Relaxed structures from a DFT study of I in place of one Mo atom 4.6 Å below the Si-terminated hexagonal MoSi2(10-11) surface

They can include metastable forms, forms that only their symmetry keeps from distorting, and reference structures, such as a clean host or a free molecule. Many lattices were held, and may come from another functional. Learned potentials proposed many of the starting structures, and made any amorphous part.

A slab (1 I, 17 Mo and 40 Si atoms), relaxed in rev-vdW-DF2 with the first 18 atoms held:
58
Lattice="8.0505 0 0 -2.6412 8.8361 0 0 0 23.8" pbc="T T F"
Si 4.406 2.539 5.5
Si 6.859 3.272 5.518
Si 3.085 6.957 5.5
Si 5.538 7.69 5.518
Si 1.932 0.578 6.096
Si 0.611 4.996 6.096
Mo 4.406 0.114 6.648
Si 6.879 0.835 6.639
Mo 3.085 4.532 6.648
Si 5.559 5.253 6.639
Mo 0.622 2.592 7.217
Mo -0.699 7.01 7.217
Si 3.085 2.107 7.795
Mo 5.548 2.862 7.786
Si 1.764 6.525 7.795
Mo 4.228 7.28 7.786
Si 0.632 0.189 8.338
Si -0.689 4.607 8.338
Si 5.503 0.477 8.892
Si 1.744 4.174 8.871
Si 4.177 4.896 8.895
Si 0.431 8.589 8.862
Si 7.318 2.185 9.508
Si 5.985 6.601 9.498
Si 2.886 6.861 10.043
Mo 1.734 1.718 10.087
Si 4.203 2.439 10.052
Mo 0.401 6.135 10.063
Mo 5.976 4.212 10.615
Mo 4.673 8.632 10.605
Mo 4.187 0.034 11.156
Si 0.389 3.708 11.227
Mo 2.849 4.464 11.181
Si -0.917 8.125 11.201
Si 5.98 1.772 11.726
Si 4.646 6.211 11.755
Si -0.964 5.782 12.312
Si 0.381 1.302 12.442
Si 2.802 2.13 12.413
Si 1.491 6.5 12.376
Si 4.628 3.828 12.951
Si 3.257 8.206 12.976
Mo -0.986 3.302 13.417
Mo -2.294 7.768 13.367
Si 0.115 8.521 13.503
Si 1.463 4.013 13.575
Mo 4.596 1.381 13.979
Mo 3.32 5.808 14.054
Mo 0.095 6.089 14.541
Si 7.058 0.952 14.588
Si 5.739 5.24 14.771
Si 3.275 3.345 15.087
Si 1.86 7.853 15.188
Si 4.381 7.569 15.704
Si 5.748 2.888 15.752
Si -0.17 3.908 15.881
Si -1.352 7.585 15.86
I 1.513 1.102 16.974

A slab (1 I, 17 Mo and 40 Si atoms), relaxed in rev-vdW-DF2 with the first 18 atoms held:
58
Lattice="8.0505 0 0 -2.6412 8.8361 0 0 0 23.8" pbc="T T F"
Si 4.406 2.539 5.5
Si 6.859 3.272 5.518
Si 3.085 6.957 5.5
Si 5.538 7.69 5.518
Si 1.932 0.578 6.096
Si 0.611 4.996 6.096
Mo 4.406 0.114 6.648
Si 6.879 0.835 6.639
Mo 3.085 4.532 6.648
Si 5.559 5.253 6.639
Mo 0.622 2.592 7.217
Mo -0.699 7.01 7.217
Si 3.085 2.107 7.795
Mo 5.548 2.862 7.786
Si 1.764 6.525 7.795
Mo 4.228 7.28 7.786
Si 0.632 0.189 8.338
Si -0.689 4.607 8.338
Si 5.503 0.477 8.892
Si 1.745 4.174 8.87
Si 4.177 4.896 8.895
Si 0.431 8.589 8.862
Si 7.318 2.185 9.507
Si 5.986 6.602 9.499
Si 2.886 6.862 10.044
Mo 1.735 1.719 10.087
Si 4.204 2.439 10.052
Mo 0.402 6.135 10.063
Mo 5.977 4.212 10.615
Mo 4.674 8.632 10.604
Mo 4.188 0.035 11.155
Si 0.39 3.709 11.227
Mo 2.849 4.464 11.18
Si -0.916 8.125 11.201
Si 5.982 1.773 11.727
Si 4.647 6.211 11.755
Si -0.962 5.782 12.312
Si 0.382 1.304 12.442
Si 2.805 2.131 12.413
Si 1.492 6.501 12.375
Si 4.633 3.831 12.949
Si 3.259 8.208 12.975
Mo -0.983 3.304 13.419
Mo -2.293 7.768 13.367
Si 0.117 8.52 13.503
Si 1.467 4.014 13.571
Mo 4.6 1.382 13.979
Mo 3.32 5.809 14.051
Mo 0.098 6.087 14.541
Si 7.065 0.955 14.59
Si 5.739 5.244 14.774
Si 3.284 3.349 15.085
Si 1.862 7.853 15.186
Si 4.381 7.569 15.702
Si 5.75 2.893 15.753
Si -0.168 3.904 15.885
Si -1.352 7.582 15.861
I 1.497 1.136 16.933

A slab (1 I, 17 Mo and 40 Si atoms), relaxed in rev-vdW-DF2 with the first 18 atoms held:
58
Lattice="8.0505 0 0 -2.6412 8.8361 0 0 0 23.8" pbc="T T F"
Si 4.406 2.539 5.5
Si 6.859 3.272 5.518
Si 3.085 6.957 5.5
Si 5.538 7.69 5.518
Si 1.932 0.578 6.096
Si 0.611 4.996 6.096
Mo 4.406 0.114 6.648
Si 6.879 0.835 6.639
Mo 3.085 4.532 6.648
Si 5.559 5.253 6.639
Mo 0.622 2.592 7.217
Mo -0.699 7.01 7.217
Si 3.085 2.107 7.795
Mo 5.548 2.862 7.786
Si 1.764 6.525 7.795
Mo 4.228 7.28 7.786
Si 0.632 0.189 8.338
Si -0.689 4.607 8.338
Si 5.5 0.479 8.887
Si 1.746 4.167 8.888
Si 4.173 4.905 8.9
Si 0.428 8.587 8.872
Si 7.317 2.189 9.497
Si 5.981 6.595 9.511
Si 4.204 2.422 10.047
Mo 1.74 1.728 10.085
Mo 0.405 6.131 10.071
Si 2.873 6.862 10.056
Mo 5.963 4.197 10.599
Mo 4.664 8.628 10.6
Mo 4.177 0.037 11.181
Si 0.395 3.719 11.235
Mo 2.849 4.501 11.245
Si -0.91 8.118 11.209
Si 5.965 1.765 11.698
Si 4.642 6.206 11.757
Si 0.334 1.354 12.306
Si -0.974 5.77 12.316
Si 2.771 2.144 12.444
Si 1.565 6.41 12.468
Si 4.597 3.805 12.965
Si 3.279 8.191 13.012
Mo 7.02 3.31 13.343
Mo -2.293 7.741 13.382
Si 0.144 8.46 13.505
Si 1.45 4.091 13.635
Mo 4.615 1.346 14.026
Mo 0.063 6.048 14.547
Mo 1.353 1.68 14.573
Si 7.05 0.944 14.679
Si 5.673 5.475 14.77
Si 2.015 7.625 15.078
Si 5.663 3.169 15.663
Si 0.068 3.654 15.708
Si 4.504 7.535 15.781
Si -1.197 8.036 15.771
Si 3.285 1.528 16.074
I 3.73 1.413 18.495

A slab (1 I, 17 Mo and 40 Si atoms), relaxed in rev-vdW-DF2 with the first 18 atoms held:
58
Lattice="8.0505 0 0 -2.6412 8.8361 0 0 0 23.8" pbc="T T F"
Si 4.406 2.539 5.5
Si 6.859 3.272 5.518
Si 3.085 6.957 5.5
Si 5.538 7.69 5.518
Si 1.932 0.578 6.096
Si 0.611 4.996 6.096
Mo 4.406 0.114 6.648
Si 6.879 0.835 6.639
Mo 3.085 4.532 6.648
Si 5.559 5.253 6.639
Mo 0.622 2.592 7.217
Mo -0.699 7.01 7.217
Si 3.085 2.107 7.795
Mo 5.548 2.862 7.786
Si 1.764 6.525 7.795
Mo 4.228 7.28 7.786
Si 0.632 0.189 8.338
Si -0.689 4.607 8.338
Si 5.495 0.473 8.883
Si 1.748 4.173 8.871
Si 4.18 4.909 8.892
Si 0.424 8.587 8.876
Si 7.31 2.182 9.492
Si 5.991 6.61 9.52
Si 4.197 2.445 10.038
Si 2.886 6.857 10.05
Mo 1.727 1.71 10.079
Mo 0.417 6.143 10.086
Mo 5.979 4.212 10.587
Mo 4.662 8.632 10.64
Mo 4.199 0.03 11.162
Si 0.377 3.701 11.212
Mo 2.837 4.488 11.183
Si -0.904 8.122 11.263
Si 5.953 1.797 11.686
Si 4.645 6.2 11.752
Si 0.324 1.346 12.342
Si -0.958 5.764 12.32
Si 2.761 2.091 12.36
Si 1.6 6.405 12.461
Si 3.295 8.238 12.993
Si 4.472 3.89 13.085
Mo 6.987 3.324 13.39
Mo -2.291 7.707 13.444
Si 1.469 4.079 13.522
Si 0.29 8.399 13.596
Mo 4.587 1.462 13.915
Mo 1.396 1.641 14.578
Mo 0.128 6 14.572
Si 6.948 1.053 14.714
Si 5.751 5.455 14.681
Si 3.229 3.301 15.207
Si 0.052 3.586 15.739
Si 5.672 3.331 15.823
Si -0.953 7.973 15.799
Si 3.634 0.547 15.999
Si 4.83 8.073 16.034
I 2.31 6.271 16.374

A slab (1 I, 17 Mo and 40 Si atoms), relaxed in rev-vdW-DF2 with the first 18 atoms held:
58
Lattice="8.0505 0 0 -2.6412 8.8361 0 0 0 23.8" pbc="T T F"
Si 4.406 2.539 5.5
Si 6.859 3.272 5.518
Si 3.085 6.957 5.5
Si 5.538 7.69 5.518
Si 1.932 0.578 6.096
Si 0.611 4.996 6.096
Mo 4.406 0.114 6.648
Si 6.879 0.835 6.639
Mo 3.085 4.532 6.648
Si 5.559 5.253 6.639
Mo 0.622 2.592 7.217
Mo -0.699 7.01 7.217
Si 3.085 2.107 7.795
Mo 5.548 2.862 7.786
Si 1.764 6.525 7.795
Mo 4.228 7.28 7.786
Si 0.632 0.189 8.338
Si -0.689 4.607 8.338
Si 5.5 0.474 8.897
Si 1.741 4.175 8.877
Si 4.181 4.89 8.892
Si 0.433 8.587 8.871
Si 7.307 2.171 9.482
Si 5.987 6.616 9.51
Si 4.222 2.421 10.048
Si 2.895 6.867 10.047
Mo 1.731 1.713 10.085
Mo 0.402 6.139 10.061
Mo 5.959 4.22 10.648
Mo 4.667 8.635 10.616
Mo 4.21 0.027 11.174
Si 0.346 3.668 11.201
Mo 2.845 4.462 11.18
Si -0.913 8.135 11.213
Si 6.002 1.841 11.831
Si 4.661 6.195 11.756
Si -0.956 5.743 12.344
Si 0.361 1.373 12.382
Si 2.817 2.101 12.365
Si 1.53 6.493 12.368
Si 4.718 3.784 12.904
Si 3.309 8.248 13.028
Si 1.473 4.042 13.412
Mo -2.269 7.764 13.389
Si 0.235 8.421 13.473
Mo 4.597 1.377 13.93
Mo 3.403 5.762 14.051
Mo 0.15 6.021 14.542
Mo 1.527 1.63 14.635
Si 7.04 1.106 14.741
Si 5.755 5.632 14.876
Si 3.432 3.36 15.078
Si 1.95 7.723 15.306
Si 0.702 3.759 15.622
Si 4.486 7.701 15.753
Si -1.148 7.892 15.788
Si 3.501 0.878 16.163
I 3.886 1.655 18.492

A slab (1 I, 17 Mo and 40 Si atoms), relaxed in rev-vdW-DF2 with the first 18 atoms held:
58
Lattice="8.0505 0 0 -2.6412 8.8361 0 0 0 23.8" pbc="T T F"
Si 4.406 2.539 5.5
Si 6.859 3.272 5.518
Si 3.085 6.957 5.5
Si 5.538 7.69 5.518
Si 1.932 0.578 6.096
Si 0.611 4.996 6.096
Mo 4.406 0.114 6.648
Si 6.879 0.835 6.639
Mo 3.085 4.532 6.648
Si 5.559 5.253 6.639
Mo 0.622 2.592 7.217
Mo -0.699 7.01 7.217
Si 3.085 2.107 7.795
Mo 5.548 2.862 7.786
Si 1.764 6.525 7.795
Mo 4.228 7.28 7.786
Si 0.632 0.189 8.338
Si -0.689 4.607 8.338
Si 5.495 0.472 8.901
Si 1.743 4.176 8.874
Si 4.18 4.891 8.895
Si 0.427 8.592 8.869
Si 7.298 2.175 9.492
Si 5.981 6.616 9.521
Si 2.891 6.867 10.049
Mo 1.726 1.72 10.075
Si 4.223 2.42 10.055
Mo 0.398 6.13 10.055
Mo 4.664 8.637 10.631
Mo 5.959 4.204 10.659
Mo 4.196 0.023 11.16
Si 0.354 3.695 11.187
Mo 2.837 4.462 11.174
Si -0.903 8.121 11.232
Si 4.652 6.171 11.769
Si 5.954 1.834 11.857
Si 0.371 1.374 12.343
Si 2.818 2.095 12.372
Si -0.97 5.735 12.364
Si 1.498 6.504 12.374
Si 4.711 3.767 12.977
Si 3.296 8.227 13.007
Si 1.522 4.059 13.443
Mo -2.282 7.759 13.362
Si 0.181 8.469 13.559
Mo 4.607 1.331 13.953
Mo 3.404 5.774 14.006
Mo 1.433 1.652 14.538
Mo 0.143 6.021 14.556
Si 7.047 1.114 14.679
Si 5.755 5.641 14.898
Si 3.403 3.246 15.231
Si 1.943 7.676 15.22
Si 0.612 3.735 15.586
Si 4.476 7.608 15.717
Si -1.183 8 15.798
Si 5.534 0.595 16.543
I 3.826 3.777 17.693

A slab (1 I, 17 Mo and 40 Si atoms), relaxed in rev-vdW-DF2 with the first 18 atoms held:
58
Lattice="8.0505 0 0 -2.6412 8.8361 0 0 0 23.8" pbc="T T F"
Si 4.406 2.539 5.5
Si 6.859 3.272 5.518
Si 3.085 6.957 5.5
Si 5.538 7.69 5.518
Si 1.932 0.578 6.096
Si 0.611 4.996 6.096
Mo 4.406 0.114 6.648
Si 6.879 0.835 6.639
Mo 3.085 4.532 6.648
Si 5.559 5.253 6.639
Mo 0.622 2.592 7.217
Mo -0.699 7.01 7.217
Si 3.085 2.107 7.795
Mo 5.548 2.862 7.786
Si 1.764 6.525 7.795
Mo 4.228 7.28 7.786
Si 0.632 0.189 8.338
Si -0.689 4.607 8.338
Si 5.5 0.461 8.895
Si 4.168 4.914 8.932
Si 0.432 8.599 8.851
Si 1.76 4.138 8.988
Si 7.299 2.21 9.511
Si 6.009 6.6 9.485
Mo 1.72 1.744 10.022
Si 4.209 2.404 9.977
Si 2.872 6.788 10.045
Mo 0.388 6.111 10.128
Mo 4.655 8.646 10.622
Mo 5.939 4.201 10.686
Mo 4.164 0.031 11.155
Si 0.43 3.794 11.211
Si -0.939 8.072 11.232
Si 6.003 1.832 11.779
Si 4.665 6.342 11.763
Si 0.302 1.367 12.27
Si 2.668 1.766 12.289
Si -0.951 5.724 12.442
Si 1.507 6.458 12.419
I 4.018 3.905 12.762
Si 3.261 8.28 12.99
Mo -2.313 7.807 13.441
Mo -0.713 3.328 13.495
Si 0.197 8.426 13.502
Mo 4.63 1.429 13.977
Mo 3.331 6.05 14.149
Mo 1.451 1.57 14.446
Mo 0.165 6.218 14.647
Si 7.024 0.909 14.793
Si 1.506 4.119 14.755
Si 5.819 5.489 14.99
Si 1.945 7.978 15.205
Si 5.681 3.12 15.59
Si 4.491 7.593 15.85
Si -1.173 8.031 15.838
Si 3.257 2.572 15.91
Si -0.048 2.821 16.266
Si 1.669 1.285 17.183

A slab (1 I, 17 Mo and 40 Si atoms), relaxed in rev-vdW-DF2 with the first 18 atoms held:
58
Lattice="8.0505 0 0 -2.6412 8.8361 0 0 0 23.8" pbc="T T F"
Si 4.406 2.539 5.5
Si 6.859 3.272 5.518
Si 3.085 6.957 5.5
Si 5.538 7.69 5.518
Si 1.932 0.578 6.096
Si 0.611 4.996 6.096
Mo 4.406 0.114 6.648
Si 6.879 0.835 6.639
Mo 3.085 4.532 6.648
Si 5.559 5.253 6.639
Mo 0.622 2.592 7.217
Mo -0.699 7.01 7.217
Si 3.085 2.107 7.795
Mo 5.548 2.862 7.786
Si 1.764 6.525 7.795
Mo 4.228 7.28 7.786
Si 0.632 0.189 8.338
Si -0.689 4.607 8.338
Si 5.486 0.445 8.907
Si 1.726 4.142 8.918
Si 4.178 4.927 8.915
Si 0.424 8.596 8.87
Si 7.282 2.138 9.486
Si 6.009 6.617 9.498
Mo 1.725 1.718 10.048
Si 4.24 2.404 10
Si 2.89 6.825 10.025
Mo 0.385 6.145 10.111
Mo 5.95 4.202 10.641
Mo 4.659 8.628 10.65
Si 0.246 3.691 11.134
Mo 4.168 0.054 11.192
Si -0.93 8.097 11.277
Si 5.947 1.818 11.795
Si 4.736 6.217 11.782
I 2.663 4.207 11.865
Si 0.353 1.363 12.383
Si -0.921 5.714 12.424
Si 2.787 1.752 12.502
Si 1.393 6.682 12.477
Si 3.323 8.238 13.008
Si 4.862 3.859 13.255
Mo -0.87 3.309 13.468
Mo -2.292 7.752 13.46
Si 0.174 8.451 13.749
Mo 3.343 5.802 13.992
Mo 4.707 1.354 14.106
Si 1.408 4.067 14.262
Mo 1.459 1.612 14.686
Mo 0.142 6.117 14.677
Si 7.125 0.859 14.807
Si 5.794 5.448 15.016
Si 3.387 3.202 15.314
Si 2.051 7.769 15.267
Si 5.785 3.009 15.768
Si 4.47 7.385 15.848
Si -1.236 8.035 15.893
Si -0.008 3.483 16.088
